Relaxed point defects in Zr3Sn7O20 (P2/c)

Each is one defect in a periodic cell, named by the atoms that it adds and removes. Nearby atoms may have rearranged, and its site needn't be the most stable one. Unless it was free, the lattice is the bulk crystal's, which may come from another functional.

O in place of one Sn atom (O161Sn55Zr24, charge -1, atomic moments summing to 0.9 μB), loosely relaxed in r2SCAN:
240
Lattice="0 11.4716 0 0.0404 5.7358 -10.4876 -24.0839 0 0.0497" pbc="T T T"
O -1.264 8.062 -10.179
O -5.869 10.884 -10.183
O -1.321 13.753 -10.154
O -5.874 16.618 -10.183
O -20.382 7.914 -10.082
O -6.102 7.992 -10.093
O -20.631 10.804 -10.135
O -15.498 10.867 -10.089
O -1.09 10.878 -10.095
O -6.102 13.726 -10.093
O -15.458 16.585 -10.075
O -1.083 16.603 -10.078
O -15.696 7.979 -10.023
O -10.91 7.989 -10.049
O -10.726 10.85 -10.036
O -15.728 13.694 -9.998
O -10.908 13.722 -10.048
O -10.725 16.584 -10.036
O -20.548 13.67 -9.922
O -20.314 16.549 -9.947
O -21.577 9.84 -9.697
Sn -4.764 6.697 -9.269
Sn -2.398 9.574 -9.258
Sn -4.757 12.441 -9.266
Sn -14.378 6.688 -9.174
Sn -12.008 9.548 -9.151
Zr -7.19 9.633 -9.2
Sn -14.387 12.419 -9.17
Sn -12.006 15.28 -9.152
Sn -2.389 15.305 -9.249
Zr -7.194 15.365 -9.201
Sn -9.636 6.693 -9.134
Zr -24.019 6.829 -9.07
Zr -16.833 9.602 -9.103
Sn -9.635 12.427 -9.133
Zr -16.817 15.372 -9.101
Sn -19.261 6.691 -9.018
Zr -24.045 12.482 -9.049
Sn -19.257 12.464 -8.97
Sn -21.621 15.306 -9.035
O -3.691 5.122 -8.364
O -3.509 7.996 -8.367
O -3.693 10.861 -8.367
O -13.281 5.114 -8.269
O -13.106 7.988 -8.257
O -8.312 7.988 -8.303
O -13.297 10.844 -8.27
O -13.111 13.72 -8.257
O -8.313 13.722 -8.301
O -3.524 13.75 -8.342
O -22.958 5.12 -8.236
O -8.545 5.131 -8.225
O -17.865 7.948 -8.226
O -18.213 10.847 -8.194
O -8.545 10.867 -8.223
O -23.043 11.003 -8.162
O -17.904 13.725 -8.196
O -18.141 5.123 -8.114
O -22.741 13.801 -8.116
O -22.877 7.98 -8.043
O -5.881 6.339 -7.556
O -5.881 12.074 -7.558
O -15.47 6.332 -7.459
O -6.111 9.227 -7.468
O -1.353 9.218 -7.531
O -15.492 12.058 -7.459
O -1.32 14.948 -7.516
O -6.116 14.963 -7.467
O -10.735 6.348 -7.415
O -1.123 6.326 -7.446
O -15.712 9.218 -7.389
O -10.92 9.206 -7.426
O -10.739 12.081 -7.417
O -1.143 12.098 -7.429
O -15.706 14.948 -7.386
O -10.919 14.94 -7.426
O -20.378 6.289 -7.339
O -20.378 9.089 -7.31
O -20.36 12.076 -7.314
O -20.505 14.917 -7.329
Sn -14.384 4.771 -6.554
Sn -4.775 4.783 -6.643
Zr -7.21 7.582 -6.578
Sn -2.413 7.654 -6.638
Zr -24.001 10.424 -6.573
Sn -4.773 10.521 -6.639
Zr -7.208 13.315 -6.577
Sn -2.419 13.398 -6.615
Zr -24.047 4.735 -6.52
Sn -9.649 4.772 -6.513
Zr -16.828 7.57 -6.474
Sn -12.021 7.644 -6.53
Sn -21.606 7.736 -6.525
Sn -14.391 10.501 -6.547
Sn -9.65 10.508 -6.511
Zr -16.821 13.306 -6.469
Sn -12.021 13.38 -6.531
Sn -19.274 4.77 -6.412
Sn -19.3 10.44 -6.437
Sn -21.642 13.372 -6.425
O -8.325 3.484 -5.678
O -3.52 3.49 -5.718
O -3.694 6.357 -5.741
O -8.325 9.219 -5.678
O -3.525 9.217 -5.725
O -3.704 12.096 -5.731
O -17.924 3.473 -5.585
O -13.116 3.468 -5.634
O -13.294 6.339 -5.639
O -8.554 6.336 -5.603
O -22.927 6.36 -5.622
O -17.877 9.214 -5.579
O -13.113 9.204 -5.634
O -18.165 12.041 -5.552
O -22.948 12.09 -5.576
O -13.301 12.078 -5.647
O -8.558 12.074 -5.604
O -22.737 3.463 -5.508
O -18.171 6.334 -5.511
O -22.741 9.201 -5.473
O -5.886 5.146 -4.931
O -1.328 8.008 -4.914
O -5.894 10.882 -4.931
O -1.325 13.748 -4.886
O -15.487 5.12 -4.84
O -10.743 5.11 -4.79
O -1.069 5.133 -4.832
O -15.704 7.969 -4.753
O -10.927 7.986 -4.806
O -6.12 7.991 -4.85
O -10.746 10.847 -4.79
O -15.482 10.855 -4.828
O -1.074 10.872 -4.829
O -15.714 13.708 -4.754
O -10.931 13.723 -4.806
O -6.12 13.727 -4.848
O -20.341 5.084 -4.677
O -20.568 7.973 -4.684
O -20.347 10.84 -4.69
O -20.553 13.706 -4.696
Sn -2.402 3.842 -4.008
Zr -7.214 3.897 -3.959
Sn -4.774 6.709 -4.021
Zr -24.013 6.79 -3.961
Zr -7.215 9.632 -3.957
Sn -2.396 9.584 -4.02
Sn -4.78 12.441 -4.013
Sn -12.028 3.808 -3.908
Zr -16.823 3.876 -3.867
Sn -14.396 6.676 -3.918
Sn -9.655 6.69 -3.889
Sn -12.024 9.539 -3.906
Zr -16.825 9.601 -3.855
Sn -14.392 12.411 -3.922
Sn -9.657 12.428 -3.889
Zr 0.017 12.471 -3.936
Sn -21.659 3.813 -3.797
Sn -19.296 6.701 -3.809
Sn -21.638 9.56 -3.791
Sn -19.257 12.404 -3.832
O -8.334 2.252 -3.058
O -3.523 2.276 -3.102
O -3.692 5.136 -3.118
O -8.334 7.986 -3.058
O -3.516 8.012 -3.111
O -3.699 10.866 -3.12
O -17.936 2.232 -2.977
O -13.126 2.245 -3.012
O -22.961 5.141 -2.981
O -13.312 5.103 -3.017
O -8.563 5.132 -2.977
O -17.938 7.965 -2.955
O -13.125 7.98 -3.007
O -13.309 10.833 -3.018
O -8.565 10.868 -2.979
O -18.139 5.153 -2.9
O -22.749 8.014 -2.882
O -22.953 10.87 -2.946
O -18.141 10.859 -2.889
O -22.757 2.296 -2.811
O -1.337 3.515 -2.27
O -5.894 6.343 -2.316
O -1.334 9.239 -2.277
O -5.899 12.077 -2.31
O -10.94 3.467 -2.181
O -6.131 3.492 -2.228
O -15.509 6.32 -2.207
O -10.759 6.343 -2.173
O -1.097 6.384 -2.244
O -10.939 9.201 -2.178
O -6.133 9.227 -2.227
O -15.5 12.047 -2.214
O -10.759 12.08 -2.173
O -1.101 12.106 -2.211
O -20.51 3.427 -2.129
O -15.731 3.462 -2.142
O -20.378 6.322 -2.085
O -20.52 9.184 -2.077
O -15.742 9.175 -2.106
O -20.345 12.022 -2.12
Sn -2.416 1.928 -1.382
Sn -4.792 4.785 -1.403
Sn -2.427 7.678 -1.383
Sn -4.792 10.521 -1.403
Zr -7.232 1.848 -1.333
Sn -12.041 1.905 -1.284
Sn -19.262 4.722 -1.254
Sn -14.418 4.757 -1.299
Sn -9.669 4.771 -1.268
Zr -0.056 4.856 -1.338
Sn -12.041 7.636 -1.282
Zr -7.229 7.581 -1.335
Sn -14.412 10.484 -1.302
Sn -9.669 10.507 -1.269
Zr -0.005 10.482 -1.273
Sn -21.567 1.843 -1.18
Zr -16.855 1.807 -1.242
Zr -16.876 7.538 -1.224
Sn -21.653 7.647 -1.185
Sn -19.257 10.491 -1.176
O -3.71 0.628 -0.5
O -3.544 3.483 -0.485
O -3.709 6.361 -0.504
O -3.554 9.223 -0.481
O -13.321 0.6 -0.405
O -8.578 0.603 -0.362
O -17.944 3.476 -0.367
O -13.139 3.464 -0.387
O -8.344 3.485 -0.433
O -13.327 6.336 -0.399
O -8.577 6.338 -0.361
O -23.029 6.417 -0.37
O -13.138 9.193 -0.385
O -8.344 9.219 -0.435
O -22.993 0.69 -0.35
O -22.487 3.705 -0.263
O -22.716 9.242 -0.288
O -17.959 9.17 -0.33
O -18.133 0.538 -0.246
O -18.307 6.284 -0.235

O in place of one Sn atom (O161Sn55Zr24, charge -3, atomic moments summing to 0.9 μB), loosely relaxed in r2SCAN:
240
Lattice="0 11.4716 0 0.0404 5.7358 -10.4876 -24.0839 0 0.0497" pbc="T T T"
O -15.71 16.608 -10.358
O -1.3 8.006 -10.166
O -5.849 10.865 -10.175
O -1.301 13.742 -10.168
O -5.842 16.594 -10.171
O -10.85 7.993 -10.063
O -6.068 7.987 -10.112
O -15.481 10.931 -10.101
O -1.07 10.863 -10.097
O -6.084 13.717 -10.111
O -1.068 16.596 -10.094
O -15.831 8.093 -10.013
O -10.713 10.813 -9.994
O -20.359 10.897 -9.977
O -10.897 13.73 -10.041
O -15.691 13.76 -9.974
O -10.634 16.528 -9.992
O -20.414 16.634 -9.979
O -20.567 8.004 -9.943
O -20.532 13.735 -9.945
Sn -4.764 6.692 -9.273
Sn -2.394 9.567 -9.269
Sn -4.769 12.43 -9.274
Sn -2.394 15.303 -9.268
Zr -16.81 9.607 -9.214
Zr -7.204 9.621 -9.195
Sn -14.362 12.448 -9.165
Zr -7.217 15.364 -9.207
Sn -9.648 6.685 -9.125
Zr -24.033 6.774 -9.134
Sn -12.048 9.477 -9.113
Sn -21.601 9.593 -9.062
Sn -9.657 12.417 -9.132
Zr -24.038 12.508 -9.138
Sn -19.207 12.459 -9.06
Sn -21.606 15.307 -9.051
Sn -12.044 15.324 -9.136
Zr -16.725 15.498 -9.146
Sn -19.277 6.724 -9.033
O -3.659 5.128 -8.362
O -3.493 7.994 -8.371
O -3.663 10.864 -8.365
O -3.495 13.73 -8.371
O -8.273 7.972 -8.315
O -13.272 10.892 -8.278
O -8.29 13.713 -8.322
O -13.224 5.047 -8.157
O -22.966 5.126 -8.24
O -18.296 5.085 -8.198
O -8.483 5.147 -8.187
O -18.102 8.127 -8.182
O -13.113 8.089 -8.17
O -22.964 10.868 -8.242
O -8.486 10.887 -8.211
O -13.07 13.697 -8.234
O -17.924 13.759 -8.217
O -22.741 8.035 -8.14
O -18.166 10.924 -8.138
O -22.739 13.759 -8.142
O -16.245 6.237 -8.014
O -5.847 6.341 -7.551
O -1.077 6.362 -7.473
O -6.087 9.21 -7.482
O -1.311 9.214 -7.541
O -5.851 12.077 -7.55
O -1.077 12.096 -7.473
O -6.09 14.95 -7.494
O -1.311 14.948 -7.542
O -10.674 6.346 -7.382
O -10.826 9.195 -7.418
O -15.794 9.294 -7.371
O -20.381 12.106 -7.357
O -15.457 12.11 -7.448
O -10.68 12.076 -7.39
O -10.856 14.898 -7.426
O -15.716 15.027 -7.368
O -20.404 6.352 -7.331
O -20.574 9.271 -7.303
O -20.559 14.974 -7.308
O -15.265 6.478 -7.127
Sn -4.78 4.772 -6.653
Sn -4.779 10.51 -6.652
Sn -12.062 7.635 -6.58
Zr -7.226 7.552 -6.576
Sn -2.409 7.646 -6.645
Sn -14.36 10.489 -6.585
Zr -7.221 13.31 -6.583
Sn -2.409 13.381 -6.646
Zr -24.055 4.722 -6.513
Sn -14.241 4.678 -6.523
Sn -9.653 4.757 -6.508
Zr -16.91 7.771 -6.496
Zr -24.052 10.454 -6.515
Sn -9.628 10.489 -6.507
Zr -16.816 13.353 -6.536
Sn -11.975 13.363 -6.526
Sn -19.244 4.786 -6.42
Sn -21.62 7.669 -6.425
Sn -19.245 10.565 -6.443
Sn -21.614 13.392 -6.426
O -8.294 3.472 -5.688
O -3.506 3.477 -5.747
O -3.67 6.339 -5.743
O -8.279 9.197 -5.685
O -3.506 9.213 -5.747
O -13.255 12.053 -5.661
O -3.673 12.078 -5.742
O -13.06 3.381 -5.561
O -17.934 3.505 -5.577
O -13.245 6.307 -5.584
O -8.517 6.303 -5.565
O -22.972 6.369 -5.615
O -18.184 6.383 -5.564
O -13.122 9.205 -5.611
O -8.504 12.041 -5.585
O -22.967 12.099 -5.616
O -22.746 3.473 -5.52
O -22.746 9.211 -5.507
O -17.969 9.274 -5.528
O -18.174 12.12 -5.529
O -5.865 5.122 -4.931
O -6.093 7.976 -4.866
O -1.32 8.006 -4.923
O -15.485 10.861 -4.884
O -5.861 10.857 -4.925
O -1.09 10.859 -4.853
O -6.098 13.723 -4.869
O -1.319 13.741 -4.924
O -15.433 5.062 -4.832
O -10.709 5.073 -4.763
O -1.089 5.126 -4.849
O -10.922 7.969 -4.827
O -10.693 10.815 -4.771
O -15.702 13.711 -4.791
O -10.868 13.71 -4.8
O -20.375 5.152 -4.72
O -20.542 8.002 -4.695
O -15.752 7.989 -4.741
O -20.368 10.897 -4.718
O -20.544 13.734 -4.694
Sn -2.415 3.83 -4.025
Zr -7.234 3.895 -3.95
Sn -4.784 6.687 -4.03
Zr -7.213 9.61 -3.955
Sn -2.416 9.567 -4.024
Sn -14.363 12.413 -3.963
Sn -4.79 12.431 -4.029
Sn -12 3.78 -3.859
Sn -14.408 6.669 -3.935
Sn -9.681 6.68 -3.883
Zr -24.055 6.776 -3.89
Sn -12.031 9.52 -3.917
Sn -9.643 12.402 -3.88
Zr -24.06 12.502 -3.891
Sn -21.622 3.842 -3.818
Zr -16.798 3.828 -3.832
Sn -19.22 6.712 -3.815
Sn -21.608 9.586 -3.808
Zr -16.751 9.66 -3.799
Sn -19.223 12.45 -3.787
O -8.291 2.235 -3.073
O -3.515 2.258 -3.127
O -3.681 5.127 -3.118
O -8.315 7.967 -3.069
O -3.515 7.992 -3.127
O -13.311 10.813 -3.073
O -3.682 10.864 -3.119
O -17.913 2.244 -2.951
O -13.092 2.224 -3.02
O -22.977 5.129 -2.997
O -13.286 5.099 -3.007
O -17.925 8.002 -2.952
O -13.108 7.952 -3.014
O -22.977 10.861 -2.993
O -8.512 10.854 -2.959
O -22.757 2.285 -2.907
O -18.179 5.13 -2.936
O -8.551 5.125 -2.948
O -22.744 8.022 -2.903
O -18.181 10.865 -2.88
O -1.33 3.475 -2.3
O -5.883 6.331 -2.314
O -1.329 9.211 -2.301
O -15.496 12.055 -2.315
O -5.875 12.073 -2.306
O -10.899 3.42 -2.165
O -6.108 3.479 -2.244
O -15.502 6.325 -2.218
O -1.097 6.363 -2.23
O -10.919 9.19 -2.187
O -6.104 9.201 -2.239
O -10.687 12.09 -2.159
O -1.101 12.093 -2.232
O -20.573 3.502 -2.088
O -15.707 3.461 -2.119
O -10.743 6.344 -2.147
O -20.377 6.359 -2.114
O -20.558 9.235 -2.074
O -15.678 9.208 -2.136
O -20.394 12.081 -2.106
Sn -2.428 1.91 -1.401
Sn -4.801 4.774 -1.407
Sn -2.43 7.647 -1.402
Sn -4.8 10.509 -1.408
Zr -7.242 1.833 -1.328
Zr -24.073 4.72 -1.273
Sn -14.391 4.764 -1.293
Zr -7.248 7.559 -1.332
Sn -12.05 7.652 -1.271
Zr -24.071 10.453 -1.267
Sn -9.676 10.504 -1.266
Sn -14.342 10.595 -1.251
Sn -21.636 1.917 -1.198
Sn -12.076 1.855 -1.243
Sn -19.265 4.795 -1.208
Sn -9.697 4.752 -1.241
Zr -16.8 7.621 -1.216
Sn -21.629 7.653 -1.192
Sn -19.264 10.521 -1.158
Zr -16.735 1.756 -1.138
O -3.692 0.605 -0.5
O -3.525 3.479 -0.503
O -3.697 6.345 -0.502
O -8.318 9.206 -0.457
O -3.526 9.214 -0.503
O -13.152 0.47 -0.446
O -22.999 0.636 -0.38
O -18.016 3.484 -0.392
O -13.089 3.496 -0.417
O -8.312 3.478 -0.445
O -13.312 6.344 -0.397
O -22.986 6.366 -0.375
O -13.147 9.163 -0.368
O -18.263 0.633 -0.259
O -8.526 0.575 -0.333
O -22.768 3.478 -0.285
O -18.185 6.349 -0.3
O -8.563 6.317 -0.346
O -22.767 9.2 -0.279
O -17.99 9.194 -0.334

Zr in place of one O atom (O159Sn56Zr25, charge +2), loosely relaxed in r2SCAN:
240
Lattice="0 11.4716 0 0.0404 5.7358 -10.4876 -24.0839 0 0.0497" pbc="T T T"
O -1.289 8.015 -10.163
O -5.842 10.866 -10.171
O -1.288 13.746 -10.161
O -5.839 16.608 -10.174
O -10.829 7.895 -10.086
O -6.066 7.981 -10.099
O -1.065 10.862 -10.082
O -10.873 13.649 -10.075
O -6.074 13.714 -10.083
O -15.425 16.531 -10.093
O -1.07 16.6 -10.073
O -20.538 8.002 -9.951
O -15.918 8.14 -10.046
O -15.435 10.726 -10.03
O -10.646 10.841 -10.04
O -20.515 13.75 -9.968
O -15.745 13.68 -10.015
O -10.674 16.513 -10.025
O -20.322 10.858 -9.916
O -20.354 16.595 -9.944
Sn -4.741 6.692 -9.261
Sn -2.391 9.564 -9.256
Zr -17.23 9.749 -9.297
Sn -4.742 12.422 -9.261
Sn -2.392 15.296 -9.255
Zr 0.023 6.766 -9.178
Zr -14.307 9.101 -9.155
Zr -7.158 9.604 -9.201
Sn -14.389 12.482 -9.161
Zr 0.024 12.494 -9.176
Sn -11.922 15.176 -9.156
Zr -7.159 15.351 -9.215
Sn -14.192 6.371 -9.096
Sn -9.557 6.612 -9.141
Sn -19.288 6.696 -9.054
Sn -9.562 12.421 -9.125
Zr -16.834 15.376 -9.076
Sn -11.579 9.479 -8.968
Sn -21.642 9.569 -9.045
Sn -19.299 12.475 -9.01
Sn -21.64 15.31 -9.044
O -3.653 5.13 -8.357
O -3.493 8.001 -8.357
O -3.655 10.863 -8.354
O -3.493 13.732 -8.357
O -8.27 7.949 -8.313
O -17.972 8.074 -8.258
O -13.384 10.832 -8.269
O -8.277 13.719 -8.288
O -13.242 4.872 -8.162
O -22.95 5.135 -8.218
O -8.505 5.097 -8.197
O -22.954 10.864 -8.219
O -8.496 10.857 -8.215
O -13.03 13.637 -8.239
O -22.72 13.744 -8.159
O -17.946 13.752 -8.206
O -18.168 5.166 -8.134
O -22.728 8.013 -8.147
O -18.175 10.969 -8.021
O -5.85 6.338 -7.551
O -10.756 6.303 -7.46
O -1.078 6.361 -7.457
O -15.595 9.235 -7.517
O -6.086 9.216 -7.468
O -1.303 9.206 -7.539
O -5.849 12.073 -7.546
O -1.075 12.093 -7.457
O -1.302 14.939 -7.538
O -6.076 14.961 -7.475
O -15.581 6.172 -7.381
O -10.725 12.001 -7.426
O -15.499 12.096 -7.437
O -15.718 14.891 -7.393
O -10.847 14.874 -7.413
O -20.358 6.364 -7.324
O -20.532 9.222 -7.331
O -20.388 12.091 -7.307
O -20.531 14.947 -7.338
O -10.63 9.118 -7.243
Zr 0.003 4.731 -6.563
Sn -4.752 4.787 -6.644
Zr -7.176 7.579 -6.563
Sn -2.409 7.654 -6.636
Sn -4.758 10.514 -6.642
Zr 0.011 10.457 -6.555
Zr -7.146 13.348 -6.573
Sn -2.407 13.385 -6.636
Sn -14.424 4.68 -6.462
Sn -9.619 4.752 -6.498
Zr -16.845 7.548 -6.549
Sn -11.946 7.639 -6.501
Zr -16.878 13.297 -6.468
Sn -11.952 13.353 -6.498
Sn -19.288 4.783 -6.431
Sn -21.648 7.655 -6.43
Sn -19.318 10.52 -6.373
Sn -14.416 10.613 -6.44
Sn -9.5 10.559 -6.431
Sn -21.66 13.39 -6.425
O -8.282 3.491 -5.66
O -3.505 3.477 -5.736
O -3.66 6.342 -5.733
O -13.331 6.377 -5.71
O -13.082 9.244 -5.694
O -3.506 9.211 -5.732
O -3.664 12.079 -5.735
O -13.086 3.437 -5.598
O -17.945 3.501 -5.606
O -22.958 6.357 -5.596
O -8.568 6.359 -5.62
O -17.914 9.238 -5.637
O -8.232 9.219 -5.632
O -22.969 12.092 -5.595
O -13.291 12.115 -5.596
O -8.5 12.125 -5.571
O -22.742 3.481 -5.543
O -18.159 6.35 -5.533
O -22.733 9.214 -5.528
O -18.2 12.072 -5.468
O -5.868 5.144 -4.939
O -1.312 8.011 -4.921
O -5.858 10.876 -4.928
O -1.316 13.745 -4.918
O -15.477 5.12 -4.762
O -10.735 5.125 -4.8
O -1.086 5.124 -4.834
O -15.737 8.019 -4.843
O -10.946 7.966 -4.757
O -6.079 7.978 -4.835
O -15.54 10.921 -4.797
O -10.7 10.871 -4.777
O -1.089 10.856 -4.835
O -15.739 13.746 -4.765
O -10.892 13.724 -4.771
O -6.078 13.731 -4.836
O -20.368 5.139 -4.705
O -20.533 8.029 -4.724
O -20.39 10.872 -4.668
O -20.552 13.75 -4.713
Sn -2.414 3.824 -4.016
Sn -4.757 6.685 -4.017
Sn -14.407 6.758 -3.979
Sn -2.414 9.559 -4.012
Sn -4.756 12.424 -4.018
Sn -11.985 3.818 -3.895
Zr -16.894 3.91 -3.866
Zr -7.166 3.887 -3.944
Sn -9.621 6.694 -3.88
Zr 0 6.759 -3.938
Zr -16.889 9.632 -3.877
Sn -11.996 9.575 -3.917
Zr -7.147 9.62 -3.919
Sn -9.608 12.433 -3.856
Sn -14.412 12.486 -3.885
Zr -0.003 12.493 -3.933
Sn -21.674 3.835 -3.828
Sn -19.291 6.721 -3.835
Sn -21.671 9.568 -3.798
Sn -19.315 12.45 -3.779
O -3.514 2.263 -3.109
O -3.676 5.122 -3.111
O -13.275 5.174 -3.087
O -3.509 7.993 -3.109
O -13.336 10.839 -3.085
O -3.673 10.86 -3.109
O -17.957 2.263 -2.993
O -13.123 2.287 -2.986
O -8.308 2.263 -3.032
O -22.968 5.134 -2.979
O -8.541 5.124 -2.998
O -17.965 8.004 -2.982
O -13.145 8.025 -3.022
O -8.306 7.982 -3.04
O -22.979 10.866 -2.969
O -8.528 10.853 -2.976
O -22.754 2.271 -2.913
O -18.196 5.189 -2.886
O -22.748 8.009 -2.911
O -18.179 10.89 -2.868
O -1.322 3.471 -2.296
O -5.882 6.309 -2.318
O -1.323 9.204 -2.293
O -5.879 12.049 -2.319
O -6.101 3.469 -2.213
O -10.735 6.322 -2.172
O -15.522 6.383 -2.245
O -1.092 6.359 -2.211
O -15.763 9.198 -2.159
O -10.947 9.196 -2.179
O -6.081 9.195 -2.198
O -15.485 12.073 -2.181
O -10.721 12.06 -2.173
O -1.103 12.092 -2.211
O -20.59 3.493 -2.115
O -15.779 3.504 -2.146
O -10.959 3.48 -2.133
O -20.365 6.423 -2.077
O -20.562 9.226 -2.083
O -20.373 12.105 -2.054
Sn -14.419 4.834 -1.453
Sn -2.426 1.918 -1.389
Sn -4.776 4.773 -1.395
Sn -2.424 7.648 -1.388
Sn -14.377 10.436 -1.351
Sn -4.765 10.514 -1.393
Zr -16.881 1.807 -1.283
Zr -7.196 1.82 -1.328
Sn -12.014 1.863 -1.294
Zr -0.009 4.724 -1.317
Sn -9.607 4.757 -1.289
Sn -12.036 7.609 -1.309
Zr -7.193 7.558 -1.328
Sn -9.637 10.468 -1.28
Zr -0.02 10.466 -1.309
Sn -21.677 1.92 -1.187
Sn -19.391 4.83 -1.232
Zr -16.898 7.589 -1.246
Sn -21.69 7.676 -1.181
Sn -19.3 10.509 -1.168
O -13.214 0.455 -0.496
O -3.688 0.612 -0.492
O -18.146 3.436 -0.473
O -3.521 3.476 -0.487
O -3.692 6.345 -0.493
O -3.52 9.209 -0.485
O -8.521 0.541 -0.366
O -22.988 0.626 -0.353
O -13.258 3.44 -0.438
O -8.326 3.455 -0.426
O -13.362 6.317 -0.418
O -8.528 6.308 -0.361
O -22.971 6.354 -0.351
O -13.141 9.123 -0.364
O -8.322 9.183 -0.428
O -22.748 3.487 -0.286
O -22.76 9.222 -0.277
O -17.97 9.191 -0.336
O -18.172 0.574 -0.246
O -18.09 6.175 -0.147
